Relaxed crystal structures

Gd2Ir3Ga (R-3m), relaxed in r2SCAN:
{"group": "R-3m", "cell": {"a": 5.57, "c": 12.078}, "sites": [["Gd", "6c", 0, 0, 0.3733], ["Ir", "9d", 0.5, 0, 0.5], ["Ga", "3a", 0, 0, 0]]}

Gd2Ir3Ga (R-3m), relaxed in PBE:
{"group": "R-3m", "cell": {"a": 5.593, "c": 12.2}, "sites": [["Gd", "6c", 0, 0, 0.3734], ["Ir", "9d", 0.5, 0, 0.5], ["Ga", "3a", 0, 0, 0]]}

Gd2Co3Ga (R-3m), relaxed in r2SCAN:
{"group": "R-3m", "cell": {"a": 5.138, "c": 13.346}, "sites": [["Gd", "6c", 0, 0, 0.3837], ["Co", "9d", 0.5, 0, 0.5], ["Ga", "3a", 0, 0, 0]]}

Y2Co3Ga (R-3m), no spin, relaxed in r2SCAN:
{"group": "R-3m", "cell": {"a": 5.25, "c": 11.749}, "sites": [["Y", "6c", 0, 0, 0.3727], ["Co", "9d", 0.5, 0, 0.5], ["Ga", "3a", 0, 0, 0]]}

Gd4Ni3Ru3Ga2 (R-3m), relaxed in r2SCAN:
{"group": "R-3m", "cell": {"a": 5.374, "c": 24.814}, "sites": [["Gd", "6c", 0, 0, 0.0631], ["Gd", "6c", 0, 0, 0.4381], ["Ru", "9e", 0.5, 0, 0], ["Ni", "9d", 0.5, 0, 0.5], ["Ga", "6c", 0, 0, 0.2451]]}

Gd4Ni3Os3Ga2 (C2/m), relaxed in r2SCAN:
{"group": "C2/m", "cell": {"a": 9.455, "b": 5.223, "c": 8.839, "beta": 109.95}, "sites": [["Gd", "4i", 0.057, 0, 0.1888], ["Gd", "4i", 0.432, 0, 0.3179], ["Ga", "4i", 0.2583, 0, 0.7418], ["Ni", "2b", 0, 0.5, 0], ["Os", "4e", 0.25, 0.25, 0], ["Os", "2c", 0, 0, 0.5], ["Ni", "4f", 0.25, 0.25, 0.5]]}

Gd4Ni3Ru3Ga2 (C2/m), relaxed in r2SCAN:
{"group": "C2/m", "cell": {"a": 9.463, "b": 5.35, "c": 8.676, "beta": 111.53}, "sites": [["Gd", "4i", 0.0525, 0, 0.1922], ["Gd", "4i", 0.4255, 0, 0.3107], ["Ga", "4i", 0.2625, 0, 0.7451], ["Ni", "2b", 0, 0.5, 0], ["Ru", "4e", 0.25, 0.25, 0], ["Ru", "2c", 0, 0, 0.5], ["Ni", "4f", 0.25, 0.25, 0.5]]}

Gd3Ni3IrGa2 (Imma), relaxed in r2SCAN:
{"group": "Imma", "cell": {"a": 5.284, "b": 15.855, "c": 7.306}, "sites": [["Gd", "4e", 0, 0.25, 0.3871], ["Gd", "8h", 0, 0.0771, 0.627], ["Ir", "4a", 0, 0, 0], ["Ga", "8h", 0, 0.1644, 0.9977], ["Ni", "4d", 0.25, 0.25, 0.75], ["Ni", "8g", 0.25, 0.0898, 0.25]]}

Gd3Ni3IrGa2 (C2/m), relaxed in r2SCAN:
{"group": "C2/m", "cell": {"a": 17.116, "b": 5.3, "c": 7.296, "beta": 112.4}, "sites": [["Gd", "4i", 0.9158, 0, 0.0481], ["Gd", "4i", 0.2451, 0, 0.3699], ["Gd", "4i", 0.5894, 0, 0.6948], ["Ga", "2b", 0, 0.5, 0], ["Ga", "4i", 0.6709, 0, 0.1654], ["Ga", "2c", 0, 0, 0.5], ["Ir", "4i", 0.8353, 0, 0.3427], ["Ni", "4e", 0.25, 0.25, 0], ["Ni", "8j", 0.0795, 0.2516, 0.32]]}
